Relaxed structures: F-43m ZnSe(110) on R3m BaTiO3(11-20)

3 cells of ZnSe(110) on 3 of BaTiO3(11-20), with [1-1-2] along [0001]; the film is strained by +0.4% and +0.2% in the plane and −0.1% along its normal. The learned potential PET-MAD placed the film on the substrate, for up to three pairs of terminations. DFT then relaxed up to 6 Å on each side of the interface, with the rest of the substrate held and the rest of the film rigid, and the same atoms of each slab alone.

The interface (21 Ba, 63 O, 30 Se, 21 Ti and 30 Zn atoms), relaxed in r2SCAN+rVV10:
165
Lattice="4.0169 5.6645 0 -7.9878 5.6645 0 0 0 53.76" pbc="T T F"
O -2.026 4.232 7.261
O 1.975 4.232 7.261
O -2.011 9.896 7.261
Ba -4.006 5.642 8.293
Ba -0.004 5.642 8.293
Ba 3.998 5.642 8.293
O -0.041 2.667 8.437
O -4.027 8.331 8.437
O -0.026 8.331 8.437
Ti -1.997 3.031 8.516
Ti 2.004 3.031 8.516
Ti -1.982 8.695 8.516
O -6.03 6.909 9.777
O -2.029 6.909 9.777
O 1.973 6.909 9.777
O -2.031 4.158 9.928
O 1.97 4.158 9.928
O -2.016 9.822 9.928
O -4.062 5.613 11.239
O -0.061 5.613 11.239
O 3.941 5.613 11.239
Ti -5.93 5.744 11.235
Ti -1.928 5.744 11.235
Ti 2.073 5.744 11.235
Ba 0.005 2.823 11.291
Ba -3.982 8.488 11.291
Ba 0.02 8.488 11.291
O -2.033 4.17 12.691
O 1.969 4.17 12.691
O -6.026 7.002 12.656
O -2.025 7.002 12.656
O 1.977 7.002 12.656
O -2.017 9.834 12.691
O -0.06 2.771 14.087
Ti -1.955 2.886 14.087
Ti 2.047 2.886 14.087
Ba -3.989 5.661 14.087
Ba 0.013 5.661 14.087
Ba 4.014 5.661 14.087
O -4.047 8.436 14.087
O -0.045 8.436 14.087
Ti -1.939 8.551 14.087
O -2.033 4.17 15.483
O 1.969 4.17 15.483
O -6.026 7.002 15.518
O -2.025 7.002 15.518
O 1.977 7.002 15.518
O -2.017 9.834 15.483
Ba 0.005 2.829 16.914
O -4.054 5.604 16.914
O -0.053 5.604 16.914
O 3.949 5.604 16.914
Ti -5.949 5.718 16.914
Ti -1.947 5.719 16.914
Ti 2.054 5.719 16.914
Ba -3.981 8.493 16.914
Ba 0.02 8.493 16.914
O -2.033 4.17 18.345
O 1.969 4.17 18.345
O -6.026 7.002 18.31
O -2.025 7.002 18.31
O 1.977 7.002 18.31
O -2.017 9.834 18.345
O -0.06 2.771 19.741
Ti -1.955 2.886 19.741
Ti 2.047 2.886 19.741
Ba -3.989 5.661 19.741
Ba 0.013 5.661 19.741
Ba 4.014 5.661 19.741
O -4.047 8.436 19.741
O -0.045 8.436 19.741
Ti -1.939 8.551 19.741
O -2.031 4.124 21.143
O 1.972 4.186 21.146
O 1.968 6.983 21.147
O -2.02 9.867 21.097
O -6.037 7.042 21.205
O -2.018 7.009 21.205
Ba -0.015 2.821 22.544
Ti 2.053 5.677 22.476
Ba -3.945 8.468 22.537
O -4.071 5.635 22.597
O -0.035 5.58 22.579
O 3.904 5.627 22.564
Ti -5.92 5.707 22.6
Ba -0.003 8.498 22.555
Ti -1.909 5.716 22.68
O -2.04 9.836 23.828
O 1.931 7.042 23.901
O 1.955 4.248 24.011
O -1.968 6.95 24.033
O -2.068 4.259 24.091
O -6.036 6.924 24.094
Ti -1.991 2.623 25.248
O -0.09 2.753 25.294
Ti 2.054 2.925 25.252
O -4.023 8.397 25.255
O -0.073 8.51 25.337
Ti -1.944 8.777 25.373
Ba -3.918 5.675 25.499
Ba 3.943 5.651 25.49
Ba 0.018 5.581 25.601
O -5.967 4.465 26.447
O 1.812 7.101 26.602
O 2.019 3.784 26.811
Se -2.906 7.761 28.214
Se -1.542 4.16 28.267
Zn -4.873 9.36 28.429
Zn -1.912 1.722 28.505
Se -0.002 0.291 28.611
Zn -3.265 5.576 29.07
Zn -0.165 4.543 30.319
Se 0.486 6.906 30.302
Zn -1.582 8.217 30.263
Se 1.811 3.119 30.415
Se -4.932 4.907 30.561
Zn -6.833 6.45 30.59
Zn -2.257 1.7 32.365
Se -1.495 4.041 32.352
Se -2.853 7.805 32.357
Zn -4.852 9.24 32.406
Se -0.263 0.274 32.479
Zn -3.484 5.439 32.469
Se 1.79 3.095 34.395
Zn -0.204 4.516 34.395
Se -4.874 4.983 34.395
Zn -6.869 6.404 34.395
Se 0.466 6.871 34.395
Zn -1.528 8.292 34.395
Se -0.218 0.263 36.388
Zn -2.213 1.683 36.388
Se -1.542 4.039 36.388
Zn -3.537 5.46 36.388
Se -2.866 7.815 36.388
Zn -4.86 9.236 36.388
Se 1.79 3.095 38.381
Zn -0.204 4.516 38.381
Se -4.874 4.983 38.381
Zn -6.869 6.404 38.381
Se 0.466 6.871 38.381
Zn -1.528 8.292 38.381
Se -0.218 0.263 40.374
Zn -2.213 1.683 40.374
Se -1.542 4.039 40.374
Zn -3.537 5.46 40.374
Se -2.866 7.815 40.374
Zn -4.86 9.236 40.374
Zn -0.194 4.518 42.34
Zn -6.858 6.407 42.34
Zn -1.518 8.295 42.34
Se 1.806 3.101 42.381
Se -4.858 4.989 42.381
Se 0.483 6.877 42.381
Se -0.22 0.26 44.335
Se -1.544 4.036 44.335
Se -2.867 7.812 44.335
Zn -2.221 1.677 44.431
Zn -3.545 5.453 44.431
Zn -4.869 9.229 44.431
Zn 0.187 4.651 45.866
Zn -6.478 6.539 45.866
Zn -1.137 8.427 45.866
Se 1.908 3.134 46.493
Se -4.756 5.022 46.493
Se 0.584 6.91 46.493

The strained slab of F-43m ZnSe(110) alone (30 Se and 30 Zn atoms), relaxed in r2SCAN+rVV10:
60
Lattice="4.0169 5.6645 0 -7.9878 5.6645 0 0 0 32" pbc="T T F"
Se -0.119 0.289 6.891
Se -1.442 4.065 6.891
Se -2.767 7.84 6.891
Zn -1.838 1.807 7.52
Zn -3.163 5.581 7.518
Zn -4.485 9.359 7.519
Zn -0.23 4.496 8.954
Zn -6.894 6.383 8.953
Zn -1.554 8.271 8.953
Se 1.771 3.078 9.05
Se -4.892 4.966 9.05
Se 0.448 6.854 9.051
Se -0.219 0.254 11.004
Zn -2.219 1.672 11.045
Se -1.543 4.031 11.004
Zn -3.543 5.448 11.045
Se -2.866 7.807 11.004
Zn -4.867 9.224 11.045
Se 1.77 3.08 13.012
Zn -0.224 4.501 13.011
Se -4.894 4.968 13.012
Zn -6.888 6.389 13.011
Se 0.447 6.857 13.012
Zn -1.548 8.277 13.011
Se -0.238 0.248 15.005
Zn -2.232 1.668 15.004
Se -1.562 4.024 15.005
Zn -3.556 5.445 15.004
Se -2.885 7.801 15.005
Zn -4.88 9.221 15.004
Se 1.77 3.08 16.997
Zn -0.224 4.501 16.997
Se -4.894 4.968 16.997
Zn -6.888 6.389 16.997
Se 0.447 6.857 16.997
Zn -1.548 8.277 16.997
Se -0.238 0.248 18.991
Zn -2.232 1.668 18.99
Se -1.562 4.024 18.991
Zn -3.556 5.445 18.99
Se -2.885 7.801 18.991
Zn -4.88 9.221 18.99
Se 1.787 3.086 20.997
Zn -0.214 4.504 20.956
Se -4.877 4.974 20.997
Zn -6.878 6.392 20.956
Se 0.463 6.862 20.997
Zn -1.537 8.28 20.956
Se -0.24 0.245 22.951
Zn -2.241 1.662 23.047
Se -1.563 4.021 22.951
Zn -3.565 5.438 23.047
Se -2.887 7.797 22.951
Zn -4.888 9.215 23.047
Zn 0.167 4.636 24.482
Zn -6.497 6.524 24.482
Zn -1.157 8.412 24.482
Se 1.888 3.119 25.109
Se -4.776 5.007 25.109
Se 0.565 6.895 25.109
